Relaxed surfaces of KSbAg2S4 (I-42m)

Miller indices refer to the conventional cell with roughly a = 6.9 Å, c = 8.4 Å. A slab's termination, or an adsorbate's site, needn't be the most stable one. Unless it was free, the lattice is the bulk crystal's, which may come from another functional.

A (001) slab (6 Ag, 3 K, 12 S and 3 Sb atoms), relaxed in r2SCAN:
24
Lattice="6.8568 0 0 0 6.8568 0 0 0 28.5196" pbc="T T F"
S 1.98 2.122 8.555
S 4.877 4.735 8.555
Ag 0 3.428 8.756
Sb 3.428 3.428 9.862
K 0 0 10.101
S 4.756 2.06 11.263
S 2.101 4.797 11.263
Ag 0 3.428 11.865
Ag 3.428 0 12.224
S 1.359 1.37 12.912
S 5.498 5.486 12.912
Sb 0 0 14.26
K 3.428 3.428 14.26
S 5.498 1.37 15.608
S 1.359 5.486 15.608
Ag 3.428 0 16.295
Ag 0 3.428 16.655
S 2.101 2.06 17.257
S 4.756 4.797 17.257
K 0 0 18.419
Sb 3.428 3.428 18.658
Ag 0 3.428 19.764
S 4.877 2.122 19.965
S 1.98 4.735 19.965

A (001) slab (6 Ag, 3 K, 12 S and 3 Sb atoms), relaxed in r2SCAN with the first 8 atoms held:
24
Lattice="6.8568 0 0 0 6.8568 0 0 0 27.1719" pbc="T T F"
S 4.793 2.064 12.1
S 2.064 4.793 12.1
Ag 3.428 0 12.912
Ag 0 3.428 12.912
S 1.364 1.364 13.724
S 5.492 5.492 13.724
Sb 0 0 15.072
K 3.428 3.428 15.072
S 6.131 0.726 8.004
S 0.726 6.131 8.004
Ag 3.428 0 8.767
Ag 0 3.428 8.767
S 2.077 2.077 9.356
S 4.78 4.78 9.356
Sb 3.428 3.428 10.719
K 0 0 10.953
S 5.487 1.37 16.427
S 1.37 5.487 16.427
Ag 3.428 0 17.237
Ag 0 3.428 17.237
S 2.106 2.106 18.065
S 4.751 4.751 18.065
K 0 0 19.019
Sb 3.428 3.428 19.569

A (101) slab (12 Ag, 6 K, 24 S and 6 Sb atoms), relaxed in r2SCAN with the first 22 atoms held:
48
Lattice="6.8568 0 0 0 11.03 0 0 0 31.6727" pbc="T T F"
S 5.492 3.591 12.372
S 2.064 9.106 12.372
K 3.428 1.252 13.151
K 0 6.767 13.151
S 2.064 4.429 13.93
S 5.492 9.944 13.93
Ag 0 2.944 14.494
Ag 3.428 8.459 14.494
S 1.364 1.025 15.605
S 4.793 6.54 15.605
Sb 3.428 4.636 15.836
Sb 0 10.151 15.836
S 4.793 2.732 16.067
S 1.364 8.247 16.067
Ag 3.428 0.813 17.179
Ag 0 6.328 17.179
S 2.064 4.844 17.743
S 5.492 10.359 17.743
K 0 2.505 18.522
K 3.428 8.02 18.522
S 2.064 0.166 19.301
S 5.492 5.681 19.301
K 0.046 0.388 8.051
S 5.47 3.293 8.552
S 1.929 8.906 8.567
Ag 3.538 2.429 9.743
Ag 0.126 7.7 9.723
S 1.398 5.38 10.216
S 4.773 10.87 10.272
Sb 0 3.515 10.432
Sb 3.389 8.963 10.405
S 1.417 1.617 10.607
S 4.777 7.064 10.562
Ag 3.436 4.862 11.6
Ag 6.775 10.16 11.61
Ag 3.346 4.628 20.063
Ag 0.008 9.926 20.072
S 4.845 2.141 21.066
S 1.348 7.723 21.111
Sb 3.428 0.243 21.24
Sb 6.817 5.824 21.267
S 1.344 3.917 21.401
S 4.826 9.408 21.457
Ag 0.11 1.329 21.93
Ag 3.555 7.087 21.949
S 2.041 0.464 23.121
S 5.357 5.881 23.106
K 3.474 3.369 23.622

A (100) slab (8 Ag, 4 K, 16 S and 4 Sb atoms), relaxed in r2SCAN with the first 12 atoms held:
32
Lattice="6.8568 0 0 0 8.6398 0 0 0 28.5739" pbc="T T F"
Sb 3.428 0 12.573
Ag 0 2.16 12.573
K 3.428 4.32 12.573
Ag 0 6.48 12.573
S 2.064 1.348 13.937
S 4.793 7.292 13.937
S 5.492 2.972 14.637
S 1.364 5.668 14.637
K 0 0 16.001
Ag 3.428 2.16 16.001
Sb 0 4.32 16.001
Ag 3.428 6.48 16.001
S 5.438 2.965 7.727
S 1.419 5.675 7.727
Sb 0 4.32 8.987
K 0 0 9.058
Ag 3.598 2.849 9.36
Ag 3.259 5.79 9.36
S 1.354 2.933 10.391
S 5.503 5.707 10.391
S 4.827 1.328 11.217
S 2.03 7.311 11.217
S 1.398 2.991 17.357
S 5.459 5.648 17.357
S 4.782 1.387 18.183
S 2.074 7.252 18.183
Ag 0.169 1.471 19.214
Ag 6.688 7.169 19.214
K 3.428 4.32 19.516
Sb 3.428 0 19.587
S 2.009 1.355 20.847
S 4.848 7.284 20.847

A (301) slab (10 Ag, 5 K, 20 S and 5 Sb atoms), relaxed in r2SCAN with the first 17 atoms held:
40
Lattice="6.8568 0 0 3.4284 13.4055 0 0 0 27.7257" pbc="T T F"
Sb 6.857 10.775 11.653
S 2.064 4.768 12.199
Ag 3.428 12.863 12.206
S 8.221 9.123 12.628
K 3.428 1.546 12.758
S 4.793 7.374 12.889
Ag 6.857 3.634 13.31
S 5.492 11.729 13.317
Sb 3.428 5.722 13.863
Ag 6.857 7.81 14.415
S 8.921 13.12 14.409
S 4.793 4.07 14.837
K 3.428 9.898 14.968
S 1.364 2.321 15.098
S 2.064 6.676 15.527
Ag 6.857 11.986 15.52
Sb 6.857 0.669 16.072
S 5.515 1.472 7.712
S 1.459 4.147 8.35
K 3.618 12.038 8.505
Ag 3.646 1.031 9.273
Sb 6.894 2.548 9.271
Ag 3.255 3.871 10.04
S 5.45 9.82 9.99
S 1.407 0.883 10.326
K 6.868 6.588 10.62
S 8.239 12.409 10.649
S 5.514 3.494 10.96
Ag 3.59 9.275 11.55
Ag 3.514 1.961 16.238
S 5.478 7.943 16.648
S 4.851 12.485 17.03
K 6.82 4.878 17.299
S 8.18 10.581 17.298
S 5.455 1.644 17.665
Ag 3.296 7.731 17.817
Sb 6.809 8.944 18.379
Ag 3.56 10.595 18.375
S 8.22 7.297 19.251
S 5.277 9.747 19.913
